Relaxed structures: Fm-3m LaMg3(110) on Fm-3m TiN(100)

2 cells of LaMg3(110) on 9 of TiN(100), with [1-12] along [011]; the film is strained by +4.1% and −1.8% in the plane and −0.5% along its normal. The learned potential PET-MAD placed the film on the substrate, for up to three pairs of terminations. DFT then relaxed up to 6 Å on each side of the interface, with the rest of the substrate held and the rest of the film rigid, and the same atoms of each slab alone.

The interface (10 La, 30 Mg, 54 N and 54 Ti atoms), relaxed in r2SCAN+rVV10:
148
Lattice="-8.9787 0 0 -2.9929 -8.9787 0 0 0 38.4" pbc="T T F"
N -8.977 -5.986 7.387
N -5.984 -5.986 7.387
N -2.992 -5.986 7.387
N -8.977 -2.993 7.387
N -5.984 -2.993 7.387
N -2.992 -2.993 7.387
N -8.977 0 7.387
N -5.984 0 7.387
N -2.991 0 7.387
Ti -10.475 -7.485 7.569
Ti -7.482 -7.485 7.569
Ti -4.489 -7.485 7.569
Ti -7.482 -4.492 7.569
Ti -4.489 -4.492 7.569
Ti -1.496 -4.492 7.569
Ti -7.482 -1.499 7.569
Ti -4.489 -1.499 7.569
Ti -1.496 -1.499 7.569
N -10.475 -7.484 9.55
N -7.482 -7.484 9.55
N -4.49 -7.484 9.55
Ti -8.981 -5.988 9.57
Ti -5.988 -5.988 9.57
Ti -2.995 -5.988 9.57
N -7.482 -4.491 9.55
N -4.49 -4.491 9.55
N -1.497 -4.491 9.55
Ti -8.981 -2.995 9.57
Ti -5.988 -2.995 9.57
Ti -2.995 -2.995 9.57
N -7.483 -1.498 9.55
N -4.49 -1.498 9.55
N -1.497 -1.498 9.55
Ti -5.988 -0.002 9.57
Ti -2.995 -0.002 9.57
Ti -0.002 -0.002 9.57
Ti -10.478 -7.482 11.65
Ti -7.485 -7.482 11.65
Ti -4.492 -7.482 11.65
N -8.979 -5.987 11.68
N -5.986 -5.987 11.68
N -2.993 -5.987 11.68
Ti -7.485 -4.49 11.65
Ti -4.492 -4.49 11.65
Ti -1.499 -4.49 11.65
N -8.979 -2.994 11.68
N -5.986 -2.994 11.68
N -2.993 -2.994 11.68
Ti -7.485 -1.497 11.65
Ti -4.492 -1.497 11.65
Ti -1.499 -1.497 11.65
N -5.986 -0.001 11.68
N -2.993 -0.001 11.68
N -0.001 -0.001 11.68
N -1.498 -4.492 13.744
N -1.499 -1.495 13.743
Ti -8.977 -8.965 13.8
N -10.477 -7.482 13.757
N -7.484 -7.482 13.756
N -4.491 -7.484 13.757
Ti -8.977 -5.982 13.794
Ti -5.991 -5.999 13.8
Ti -2.991 -5.985 13.799
N -7.483 -4.489 13.759
N -4.493 -4.493 13.764
Ti -8.984 -2.995 13.788
Ti -5.988 -2.993 13.798
Ti -2.991 -2.993 13.788
N -7.482 -1.494 13.762
N -4.493 -1.497 13.759
Ti -2.998 -0.004 13.794
Ti -0.006 -0.003 13.798
Ti -1.51 -4.494 15.848
Ti -1.49 -1.495 15.845
N -8.977 -8.977 15.906
Ti -10.471 -7.492 15.868
Ti -7.484 -7.482 15.869
Ti -4.499 -7.471 15.869
N -8.979 -5.978 15.886
N -5.991 -5.987 15.909
N -2.998 -5.986 15.892
Ti -7.466 -4.475 15.891
Ti -4.507 -4.495 15.904
N -8.977 -2.988 15.888
N -5.988 -2.993 15.918
N -2.999 -3 15.889
Ti -7.467 -1.491 15.902
Ti -4.509 -1.511 15.89
N -2.997 -0.007 15.886
N 0 -0.001 15.889
Ti -3.022 -8.974 17.876
Ti -8.953 -8.921 17.913
Ti -6.013 -6.038 17.918
Ti -2.972 -6 17.885
Ti -9.004 -5.946 17.886
Ti -9.029 -2.993 17.899
Ti -2.949 -2.994 17.9
Ti -2.97 -0.04 17.884
N -7.506 -4.487 18.035
N -1.497 -4.49 18.003
Ti -5.989 -2.988 17.955
N -4.471 -1.494 18.032
N -1.502 -1.5 18.001
N -10.473 -7.462 18.103
N -7.484 -7.48 18.088
N -4.496 -7.508 18.094
N -4.494 -4.51 18.091
N -7.482 -1.473 18.086
Mg -7.63 -4.372 20.19
Mg -4.352 -1.573 20.187
Mg -4.454 -8.146 20.364
Mg -7.487 -7.461 20.414
Mg -10.511 -6.714 20.396
La -4.425 -4.8 20.628
La -7.548 -1.115 20.617
Mg -1.5 -2.942 20.713
La -8.979 -5.227 23.035
La -2.997 -0.666 23.024
Mg -9.02 -8.513 23.101
Mg -2.999 -7.437 23.145
Mg -5.958 -6.364 23.099
Mg -5.989 -2.95 23.162
Mg -2.939 -3.966 23.316
Mg -9.037 -1.923 23.313
Mg -4.504 -8.483 25.795
Mg -7.486 -7.435 25.796
Mg -10.469 -6.39 25.795
La -4.494 -5.193 25.795
Mg -7.497 -3.994 25.795
Mg -1.5 -2.946 25.796
Mg -4.484 -1.901 25.795
La -7.487 -0.703 25.795
Mg -8.994 -8.489 28.337
Mg -5.965 -6.402 28.34
Mg -3.008 -4 28.337
Mg -8.957 -1.913 28.34
Mg -2.99 -7.446 28.425
Mg -5.982 -2.957 28.425
La -8.978 -5.201 28.456
La -2.992 -0.712 28.456
Mg -7.482 -7.452 30.796
Mg -1.496 -2.963 30.796
La -4.485 -5.201 30.911
La -7.478 -0.712 30.911
Mg -4.545 -8.543 31.118
Mg -10.41 -6.351 31.122
Mg -7.538 -4.054 31.118
Mg -4.424 -1.862 31.122

The strained slab of Fm-3m LaMg3(110) alone (10 La and 30 Mg atoms), relaxed in r2SCAN+rVV10:
40
Lattice="-8.9787 0 0 -2.9929 -8.9787 0 0 0 24" pbc="T T F"
Mg -4.578 -8.513 6.567
Mg -10.426 -6.294 6.564
Mg -7.576 -4.029 6.561
Mg -4.435 -1.799 6.557
La -4.51 -5.156 6.713
La -7.501 -0.672 6.714
Mg -7.504 -7.405 6.947
Mg -1.518 -2.916 6.948
Mg -3.013 -7.403 9.312
La -8.999 -5.16 9.312
Mg -6.006 -2.913 9.309
La -3.015 -0.672 9.311
Mg -9.021 -8.465 9.408
Mg -5.984 -6.345 9.406
Mg -3.034 -3.977 9.409
Mg -8.978 -1.854 9.407
Mg -4.526 -8.444 12.01
Mg -7.507 -7.396 12.012
Mg -10.491 -6.351 12.011
La -4.516 -5.153 12.011
Mg -7.519 -3.954 12.01
Mg -1.521 -2.906 12.012
Mg -4.505 -1.862 12.011
La -7.508 -0.664 12.011
Mg -9.015 -8.45 14.552
Mg -3.011 -7.407 14.64
Mg -5.986 -6.363 14.555
Mg -3.03 -3.96 14.552
Mg -6.004 -2.917 14.64
Mg -8.979 -1.873 14.555
La -8.999 -5.162 14.672
La -3.013 -0.672 14.672
Mg -7.503 -7.413 17.012
Mg -1.518 -2.924 17.012
La -4.506 -5.162 17.126
La -7.499 -0.672 17.126
Mg -4.567 -8.504 17.334
Mg -10.431 -6.312 17.337
Mg -7.56 -4.014 17.334
Mg -4.446 -1.822 17.337
